Relaxed crystal structures

Sr4P2O (I4/mmm), relaxed in r2SCAN:
{"group": "I4/mmm", "cell": {"a": 4.805, "c": 15.993}, "sites": [["Sr", "4c", 0, 0.5, 0], ["Sr", "4e", 0, 0, 0.1749], ["P", "4e", 0, 0, 0.3647], ["O", "2a", 0, 0, 0]]}

Sr4Sb2O (I4/mmm), relaxed in r2SCAN:
{"group": "I4/mmm", "cell": {"a": 4.979, "c": 17.308}, "sites": [["Sr", "4c", 0, 0.5, 0], ["Sr", "4e", 0, 0, 0.1683], ["Sb", "4e", 0, 0, 0.3621], ["O", "2a", 0, 0, 0]]}

Sr3P2O (R-3c), relaxed in r2SCAN:
{"group": "R-3c", "cell": {"a": 7.224, "c": 18.995}, "sites": [["Sr", "18e", 0.3948, 0, 0.25], ["P", "12c", 0, 0, 0.1917], ["O", "6b", 0, 0, 0]]}

Sr4As2O (P4/nmm), relaxed in r2SCAN:
{"group": "P4/nmm", "origin": 2, "cell": {"a": 5.002, "c": 16.146}, "sites": [["Sr", "2a", 0.75, 0.25, 0], ["Sr", "4f", 0.75, 0.25, 0.2532], ["Sr", "2c", 0.25, 0.25, 0.576], ["As", "2c", 0.25, 0.25, 0.1107], ["As", "2c", 0.25, 0.25, 0.3812], ["O", "2c", 0.25, 0.25, 0.7276]]}

Sr4ON2 (P2/m), relaxed in r2SCAN:
{"group": "P2/m", "cell": {"a": 6.666, "b": 3.781, "c": 6.357, "beta": 108.09}, "sites": [["Sr", "2m", 0.2421, 0, 0.7639], ["Sr", "2n", 0.7854, 0.5, 0.7756], ["N", "1a", 0, 0, 0], ["N", "1e", 0.5, 0.5, 0], ["O", "1f", 0, 0.5, 0.5]]}

Sr4ON2 (I4/mmm), relaxed in r2SCAN:
{"group": "I4/mmm", "cell": {"a": 5.317, "c": 10.675}, "sites": [["Sr", "4c", 0, 0.5, 0], ["Sr", "4e", 0, 0, 0.2688], ["N", "4d", 0, 0.5, 0.25], ["O", "2b", 0, 0, 0.5]]}

Sr11As6O2 (P-4m2), relaxed in r2SCAN:
{"group": "P-4m2", "cell": {"a": 4.769, "c": 24.6}, "sites": [["Sr", "1a", 0, 0, 0], ["Sr", "2g", 0, 0.5, 0.8837], ["Sr", "2g", 0, 0.5, 0.2146], ["Sr", "2e", 0, 0, 0.3327], ["Sr", "2f", 0.5, 0.5, 0.3326], ["Sr", "2g", 0, 0.5, 0.4487], ["As", "2g", 0, 0.5, 0.0868], ["As", "2g", 0, 0.5, 0.7588], ["As", "2g", 0, 0.5, 0.5761], ["O", "2g", 0, 0.5, 0.3337]]}

Sr11P6O2 (P-4m2), relaxed in r2SCAN:
{"group": "P-4m2", "cell": {"a": 4.719, "c": 23.983}, "sites": [["Sr", "1a", 0, 0, 0], ["Sr", "2g", 0, 0.5, 0.8843], ["Sr", "2g", 0, 0.5, 0.2128], ["Sr", "2e", 0, 0, 0.332], ["Sr", "2f", 0.5, 0.5, 0.3319], ["Sr", "2g", 0, 0.5, 0.4496], ["P", "2g", 0, 0.5, 0.0859], ["P", "2g", 0, 0.5, 0.7594], ["P", "2g", 0, 0.5, 0.5769], ["O", "2g", 0, 0.5, 0.333]]}

Sr11P6O2 (Ibam), relaxed in r2SCAN:
{"group": "Ibam", "cell": {"a": 44.049, "b": 7.151, "c": 6.746}, "sites": [["Sr", "4a", 0, 0, 0.25], ["Sr", "8j", 0.0451, 0.6578, 0], ["Sr", "8j", 0.0996, 0.1832, 0], ["Sr", "8f", 0.1668, 0, 0.25], ["Sr", "8f", 0.3441, 0, 0.25], ["Sr", "8j", 0.2235, 0.3085, 0], ["P", "8j", 0.0337, 0.255, 0], ["P", "8j", 0.113, 0.7639, 0], ["P", "8j", 0.209, 0.7303, 0], ["O", "8j", 0.1615, 0.2487, 0]]}

Sr11P6O2 (C2), relaxed in r2SCAN:
{"group": "C2", "cell": {"a": 6.695, "b": 6.69, "c": 23.916, "beta": 88.91}, "sites": [["Sr", "2a", 0, 0, 0], ["Sr", "4c", 0.0114, 0.0362, 0.3316], ["Sr", "4c", 0.0112, 0.536, 0.3315], ["Sr", "4c", 0.7882, 0.2974, 0.1153], ["Sr", "4c", 0.272, 0.2885, 0.2124], ["Sr", "4c", 0.2535, 0.2863, 0.4495], ["P", "4c", 0.2512, 0.2606, 0.0854], ["P", "4c", 0.7669, 0.2856, 0.2403], ["P", "4c", 0.7551, 0.2861, 0.423], ["O", "4c", 0.2614, 0.2862, 0.3321]]}
